Relaxed surfaces of NdCaAlO4 (Cmcm)

Miller indices refer to the conventional cell with roughly a = 5.2 Å, b = 12.2 Å, c = 5.2 Å. A slab's termination, or an adsorbate's site, needn't be the most stable one. Unless it was free, the lattice is the bulk crystal's, which may come from another functional.

A (010) slab with O added as an adsorbate (4 Al, 4 Ca, 4 Nd and 17 O atoms), relaxed in r2SCAN with the first 18 atoms held:
29
Lattice="5.2055 0 0 0 5.2091 0 0 0 25.612" pbc="T T F"
O 2.603 1.302 6.532
O 0 3.907 6.548
Nd 0 1.302 6.829
Ca 2.603 3.907 6.817
O 1.299 0.009 8.523
O 3.906 0.009 8.523
Al 2.603 1.302 8.473
O 1.299 2.596 8.523
O 3.906 2.596 8.523
Al 0 3.907 8.511
Nd 2.603 3.907 10.228
Ca 0 1.302 10.278
O 2.603 1.302 10.55
O 0 3.907 10.515
O 0 1.302 12.597
O 2.603 3.907 12.562
Ca 0 3.907 12.833
Nd 2.603 1.302 12.884
Al 5.199 1.282 14.491
O 3.988 2.678 14.545
O 3.839 0.08 14.553
O 1.223 5.124 14.612
O 1.358 2.513 14.686
Al 2.616 3.909 14.68
Ca 2.58 1.266 16.384
Nd 5.18 3.82 16.362
O 4.965 1.152 16.584
O 2.746 3.956 16.561
O 0.663 1.865 17.534

A (010) slab with H2O added as an adsorbate (4 Al, 4 Ca, 2 H, 4 Nd and 17 O atoms), relaxed in r2SCAN with the first 18 atoms held:
31
Lattice="5.2055 0 0 0 5.2091 0 0 0 25.612" pbc="T T F"
O 2.603 1.302 6.532
O 0 3.907 6.548
Nd 0 1.302 6.829
Ca 2.603 3.907 6.817
O 1.299 0.009 8.523
O 3.906 0.009 8.523
Al 2.603 1.302 8.473
O 1.299 2.596 8.523
O 3.906 2.596 8.523
Al 0 3.907 8.511
Nd 2.603 3.907 10.228
Ca 0 1.302 10.278
O 2.603 1.302 10.55
O 0 3.907 10.515
O 0 1.302 12.597
O 2.603 3.907 12.562
Ca 0 3.907 12.833
Nd 2.603 1.302 12.884
O 1.305 0.002 14.565
Al 5.204 1.298 14.559
O 1.295 2.603 14.63
O 3.908 2.6 14.618
O 3.906 5.207 14.555
Al 2.605 3.906 14.653
Ca 2.603 1.26 16.268
Nd 5.2 3.957 16.333
O 5.193 1.156 16.604
O 2.623 3.967 16.557
H 5.175 1.893 17.83
O 0.025 2.709 18.52
H 4.493 2.656 19.133

A (010) slab with H2O added as an adsorbate (4 Al, 4 Ca, 2 H, 4 Nd and 17 O atoms), relaxed in r2SCAN with the first 18 atoms held:
31
Lattice="5.2055 0 0 0 5.2091 0 0 0 25.612" pbc="T T F"
O 2.603 1.302 6.532
O 0 3.907 6.548
Nd 0 1.302 6.829
Ca 2.603 3.907 6.817
O 1.299 0.009 8.523
O 3.906 0.009 8.523
Al 2.603 1.302 8.473
O 1.299 2.596 8.523
O 3.906 2.596 8.523
Al 0 3.907 8.511
Nd 2.603 3.907 10.228
Ca 0 1.302 10.278
O 2.603 1.302 10.55
O 0 3.907 10.515
O 0 1.302 12.597
O 2.603 3.907 12.562
Ca 0 3.907 12.833
Nd 2.603 1.302 12.884
O 3.854 2.563 14.531
Al 0.006 1.305 14.582
O 1.26 2.663 14.584
Al 2.604 3.914 14.626
O 3.954 5.164 14.587
O 1.354 0.05 14.666
Ca 2.675 1.372 16.276
Nd 5.145 3.84 16.327
O 5.129 1.435 16.573
O 2.727 3.832 16.58
H 0.673 0.571 17.804
H 1.849 4.613 17.839
O 1.039 4.981 18.3

A (010) slab with H2O added as an adsorbate (4 Al, 4 Ca, 2 H, 4 Nd and 17 O atoms), relaxed in r2SCAN with the first 18 atoms held:
31
Lattice="5.2055 0 0 0 5.2091 0 0 0 25.612" pbc="T T F"
O 2.603 1.302 6.532
O 0 3.907 6.548
Nd 0 1.302 6.829
Ca 2.603 3.907 6.817
O 1.299 0.009 8.523
O 3.906 0.009 8.523
Al 2.603 1.302 8.473
O 1.299 2.596 8.523
O 3.906 2.596 8.523
Al 0 3.907 8.511
Nd 2.603 3.907 10.228
Ca 0 1.302 10.278
O 2.603 1.302 10.55
O 0 3.907 10.515
O 0 1.302 12.597
O 2.603 3.907 12.562
Ca 0 3.907 12.833
Nd 2.603 1.302 12.884
O 3.876 0.036 14.463
Al 5.193 1.271 14.487
O 3.959 2.626 14.598
O 1.251 5.157 14.624
O 1.335 2.536 14.72
Al 2.629 3.92 14.681
Ca 2.58 1.271 16.381
Nd 5.186 3.843 16.37
O 2.81 4.054 16.536
O 4.925 1.043 16.649
H 0.166 1.412 17.457
O 1.064 2.49 18.066
H 1.595 2.877 18.765

A (010) slab (4 Al, 4 Ca, 4 Nd and 16 O atoms), relaxed in HSE06+D4 with the first 18 atoms held:
28
Lattice="5.2055 0 0 0 5.2091 0 0 0 25.612" pbc="T T F"
O 2.603 1.302 6.532
O 0 3.907 6.548
Nd 0 1.302 6.829
Ca 2.603 3.907 6.817
O 1.299 0.009 8.523
O 3.906 0.009 8.523
Al 2.603 1.302 8.473
O 1.299 2.596 8.523
O 3.906 2.596 8.523
Al 0 3.907 8.511
Nd 2.603 3.907 10.228
Ca 0 1.302 10.278
O 2.603 1.302 10.55
O 0 3.907 10.515
O 0 1.302 12.597
O 2.603 3.907 12.562
Ca 0 3.907 12.833
Nd 2.603 1.302 12.884
Al 0 1.302 14.575
O 1.299 2.614 14.565
O 3.906 2.614 14.565
Al 2.603 3.907 14.613
O 1.299 5.2 14.565
O 3.906 5.2 14.565
Nd 0 3.907 16.234
Ca 2.603 1.302 16.261
O 0 1.302 16.529
O 2.603 3.907 16.543

A (010) slab with O added as an adsorbate (4 Al, 4 Ca, 4 Nd and 17 O atoms), relaxed in HSE06+D4 with the first 18 atoms held:
29
Lattice="5.2055 0 0 0 5.2091 0 0 0 25.612" pbc="T T F"
O 2.603 1.302 6.532
O 0 3.907 6.548
Nd 0 1.302 6.829
Ca 2.603 3.907 6.817
O 1.299 0.009 8.523
O 3.906 0.009 8.523
Al 2.603 1.302 8.473
O 1.299 2.596 8.523
O 3.906 2.596 8.523
Al 0 3.907 8.511
Nd 2.603 3.907 10.228
Ca 0 1.302 10.278
O 2.603 1.302 10.55
O 0 3.907 10.515
O 0 1.302 12.597
O 2.603 3.907 12.562
Ca 0 3.907 12.833
Nd 2.603 1.302 12.884
O 3.84 0.079 14.526
Al 5.199 1.282 14.471
O 3.988 2.676 14.523
O 1.224 5.125 14.593
O 1.358 2.514 14.663
Al 2.616 3.91 14.65
Nd 5.173 3.828 16.312
Ca 2.586 1.268 16.352
O 4.967 1.15 16.549
O 2.759 3.96 16.524
O 0.65 1.867 17.468
